Relaxed structures: Fm-3m CaF2(110) on Fd-3m MgSc2S4(110)

4 cells of CaF2(110) on 1 of MgSc2S4(110), with [1-10] along [1-10]; the film is strained by −2.0% and −2.0% in the plane and +1.9% along its normal. The learned potential PET-MAD placed the film on the substrate, for up to three pairs of terminations. DFT then relaxed up to 6 Å on each side of the interface, with the rest of the substrate held and the rest of the film rigid, and the same atoms of each slab alone.

The interface (40 Ca, 80 F, 10 Mg, 40 S and 20 Sc atoms), relaxed in r2SCAN+rVV10:
190
Lattice="7.5195 0 0 0 10.6342 0 0 0 51.84" pbc="T T F"
S 3.776 6.367 6.616
S 3.757 1.553 6.953
Sc 3.76 4.106 7.137
Mg 3.76 7.926 8.447
S 1.918 3.827 8.749
S 1.801 9.395 8.692
S 5.714 9.401 8.697
Sc 2.06 1.17 8.795
Sc 5.458 1.175 8.795
S 5.599 3.829 8.754
Mg -0.001 5.178 9.02
S 0.001 1.29 10.347
Sc 0 9.346 10.46
S 3.757 1.477 10.567
Sc 3.76 4.069 10.646
S 3.759 6.582 10.668
S 7.518 6.778 10.707
Mg 3.76 0 12.457
Mg 0 2.659 12.457
S 1.991 4.066 12.457
S 5.529 4.066 12.457
Sc 1.88 6.646 12.457
Sc 5.64 6.646 12.457
S 1.769 9.226 12.457
S 5.751 9.226 12.457
S 3.76 6.568 14.226
S 0 6.725 14.226
Sc 3.76 3.988 14.337
Sc 0 9.305 14.337
S 0 1.251 14.447
S 3.76 1.408 14.447
Sc 1.88 1.329 16.216
Sc 5.64 1.329 16.216
S 1.991 3.909 16.216
S 5.529 3.909 16.216
Mg 0 5.317 16.216
Mg 3.76 7.976 16.216
S 1.769 9.383 16.216
S 5.751 9.383 16.216
S 0 1.251 17.985
S 3.76 1.408 17.985
Sc 3.76 3.988 18.096
Sc 0 9.305 18.096
S 3.76 6.568 18.207
S 0 6.725 18.207
Mg 3.791 10.454 19.814
Mg 7.51 2.646 19.995
S 1.974 4.076 19.952
S 5.518 4.07 19.957
Sc 1.88 6.655 19.964
Sc 5.654 6.66 19.983
S 1.755 9.191 19.974
S 5.838 9.211 20.066
S 3.658 1.423 21.668
S 3.77 6.574 21.734
Sc 3.72 4.046 21.808
S 0.024 6.684 21.769
S 0.033 1.184 21.976
Sc 0.153 9.223 22.062
Sc 5.41 1.107 23.366
Sc 2.036 1.253 23.5
S 5.615 3.569 23.505
Mg 4.152 8.02 23.721
S 1.933 3.929 23.756
Mg 7.249 5.314 23.763
S 2.058 9.398 23.757
S 6.055 9.486 23.972
S 5.33 6.288 25.119
S 3.763 1.513 25.306
Sc 3.946 4.145 25.431
F 2.743 5.236 26.558
F 4.595 3.582 27.335
F 0.249 2.895 27.549
F 0.168 0.289 27.587
Ca 5.983 7.083 27.642
F 0.265 8.333 27.619
Ca 1.998 1.473 27.66
Ca 5.904 1.611 27.683
F 0.201 5.702 27.692
Ca 2.014 7.007 27.665
F 3.97 8.077 27.751
F 3.985 0.58 28.043
F 2.215 2.891 29.425
Ca 0.264 4.263 29.396
F 5.744 5.633 29.439
F 2.259 5.597 29.474
Ca 0.223 9.573 29.548
F 2.03 0.261 29.612
F 5.938 0.281 29.624
F 5.898 2.903 29.582
Ca 4.039 4.204 29.605
F 2.088 8.231 29.621
F 5.893 8.255 29.617
Ca 3.992 9.564 29.573
F 0.288 2.937 31.447
F 0.24 5.54 31.402
F 4.004 0.235 31.51
Ca 2.122 1.568 31.507
Ca 5.91 1.57 31.518
F 4.002 2.912 31.5
F 4.014 5.528 31.514
Ca 2.124 6.89 31.5
Ca 5.885 6.894 31.495
F 0.242 8.223 31.527
F 4.003 8.222 31.516
F 0.25 0.237 31.555
F 2.131 0.255 33.446
F 5.891 0.255 33.446
F 2.131 2.882 33.446
F 5.891 2.882 33.446
Ca 0.251 4.227 33.446
Ca 4.011 4.227 33.446
F 2.131 5.572 33.446
F 5.891 5.572 33.446
F 2.131 8.199 33.446
F 5.891 8.199 33.446
Ca 0.251 9.544 33.446
Ca 4.011 9.544 33.446
F 0.251 0.223 35.401
F 4.011 0.223 35.401
Ca 2.131 1.569 35.401
Ca 5.891 1.569 35.401
F 0.251 2.914 35.401
F 4.011 2.914 35.401
F 0.251 5.54 35.401
F 4.011 5.54 35.401
Ca 2.131 6.886 35.401
Ca 5.891 6.886 35.401
F 0.251 8.231 35.401
F 4.011 8.231 35.401
F 2.131 0.255 37.357
F 5.891 0.255 37.357
F 2.131 2.882 37.357
F 5.891 2.882 37.357
Ca 0.251 4.227 37.357
Ca 4.011 4.227 37.357
F 2.131 5.572 37.357
F 5.891 5.572 37.357
F 2.131 8.199 37.357
F 5.891 8.199 37.357
Ca 0.251 9.544 37.357
Ca 4.011 9.544 37.357
F 0.251 0.223 39.312
F 4.011 0.223 39.312
Ca 2.131 1.569 39.313
Ca 5.891 1.569 39.313
F 0.251 2.914 39.313
F 4.011 2.914 39.313
F 0.251 5.54 39.312
F 4.011 5.54 39.312
Ca 2.131 6.886 39.313
Ca 5.891 6.886 39.313
F 0.251 8.231 39.313
F 4.011 8.231 39.313
Ca 0.251 4.227 41.247
Ca 4.011 4.227 41.247
Ca 0.251 9.544 41.247
Ca 4.011 9.544 41.247
F 2.132 0.257 41.276
F 5.891 0.257 41.276
F 2.132 2.878 41.277
F 5.892 2.878 41.277
F 2.132 5.574 41.276
F 5.891 5.574 41.276
F 2.132 8.195 41.277
F 5.892 8.195 41.277
F 0.253 0.228 43.2
F 4.013 0.228 43.2
F 0.252 2.907 43.201
F 4.012 2.907 43.201
F 0.253 5.545 43.2
F 4.013 5.545 43.2
F 0.252 8.225 43.201
F 4.012 8.225 43.201
Ca 2.132 1.567 43.297
Ca 5.892 1.567 43.297
Ca 2.132 6.884 43.297
Ca 5.892 6.884 43.297
Ca 0.254 4.225 45.018
Ca 4.014 4.225 45.018
Ca 0.254 9.542 45.018
Ca 4.014 9.542 45.018
F 2.134 0.195 45.197
F 5.894 0.195 45.197
F 2.134 2.937 45.204
F 5.894 2.937 45.204
F 2.134 5.512 45.197
F 5.894 5.512 45.197
F 2.134 8.254 45.204
F 5.894 8.254 45.204

The strained slab of Fm-3m CaF2(110) alone (40 Ca and 80 F atoms), relaxed in r2SCAN+rVV10:
120
Lattice="7.5195 0 0 0 10.6342 0 0 0 30.72" pbc="T T F"
F 0.257 0.269 6.562
F 4.016 0.269 6.562
F 0.257 2.852 6.563
F 4.016 2.852 6.563
F 0.257 5.586 6.562
F 4.016 5.586 6.562
F 0.257 8.169 6.563
F 4.016 8.169 6.563
Ca 2.137 1.56 6.727
Ca 5.896 1.56 6.727
Ca 2.137 6.878 6.727
Ca 5.896 6.878 6.727
F 2.136 0.242 8.549
F 5.896 0.242 8.549
F 2.136 2.88 8.549
F 5.896 2.88 8.549
Ca 0.256 4.219 8.456
Ca 4.016 4.219 8.456
F 2.136 5.559 8.549
F 5.896 5.559 8.549
F 2.136 8.197 8.549
F 5.896 8.197 8.549
Ca 0.256 9.537 8.456
Ca 4.016 9.537 8.456
F 0.256 0.215 10.469
F 4.016 0.215 10.469
Ca 2.136 1.561 10.5
Ca 5.896 1.561 10.5
F 0.256 2.908 10.47
F 4.016 2.908 10.47
F 0.256 5.532 10.469
F 4.016 5.532 10.469
Ca 2.136 6.878 10.5
Ca 5.896 6.878 10.5
F 0.256 8.225 10.47
F 4.016 8.225 10.47
F 2.135 0.248 12.427
F 5.895 0.248 12.427
F 2.135 2.874 12.427
F 5.895 2.874 12.427
Ca 0.255 4.22 12.427
Ca 4.015 4.22 12.427
F 2.135 5.565 12.427
F 5.895 5.565 12.427
F 2.135 8.192 12.427
F 5.895 8.192 12.427
Ca 0.255 9.537 12.427
Ca 4.015 9.537 12.427
F 0.256 0.216 14.382
F 4.015 0.216 14.382
Ca 2.135 1.561 14.382
Ca 5.895 1.561 14.382
F 0.255 2.906 14.382
F 4.015 2.906 14.382
F 0.256 5.533 14.382
F 4.015 5.533 14.382
Ca 2.135 6.879 14.382
Ca 5.895 6.879 14.382
F 0.255 8.223 14.382
F 4.015 8.223 14.382
F 2.135 0.248 16.338
F 5.895 0.248 16.338
F 2.135 2.874 16.338
F 5.895 2.874 16.338
Ca 0.255 4.22 16.338
Ca 4.015 4.22 16.338
F 2.135 5.565 16.338
F 5.895 5.565 16.338
F 2.135 8.192 16.338
F 5.895 8.192 16.338
Ca 0.255 9.537 16.338
Ca 4.015 9.537 16.338
F 0.256 0.216 18.293
F 4.015 0.216 18.293
Ca 2.135 1.561 18.293
Ca 5.895 1.561 18.293
F 0.255 2.906 18.293
F 4.015 2.906 18.293
F 0.256 5.533 18.293
F 4.015 5.533 18.293
Ca 2.135 6.879 18.293
Ca 5.895 6.879 18.293
F 0.255 8.223 18.293
F 4.015 8.223 18.293
Ca 0.256 4.219 20.228
Ca 4.016 4.219 20.228
Ca 0.256 9.536 20.228
Ca 4.016 9.536 20.228
F 2.136 0.25 20.257
F 5.896 0.25 20.257
F 2.136 2.871 20.258
F 5.896 2.871 20.258
F 2.136 5.567 20.257
F 5.896 5.567 20.257
F 2.136 8.188 20.258
F 5.896 8.188 20.258
F 0.257 0.22 22.181
F 4.017 0.22 22.181
F 0.257 2.9 22.182
F 4.016 2.9 22.182
F 0.257 5.537 22.181
F 4.017 5.537 22.181
F 0.257 8.217 22.182
F 4.016 8.217 22.182
Ca 2.136 1.56 22.278
Ca 5.896 1.56 22.278
Ca 2.136 6.877 22.278
Ca 5.896 6.877 22.278
Ca 0.258 4.218 23.999
Ca 4.018 4.218 23.999
Ca 0.258 9.535 23.999
Ca 4.018 9.535 23.999
F 2.139 0.188 24.178
F 5.898 0.188 24.178
F 2.138 2.929 24.185
F 5.898 2.929 24.185
F 2.139 5.505 24.178
F 5.898 5.505 24.178
F 2.138 8.246 24.185
F 5.898 8.246 24.185
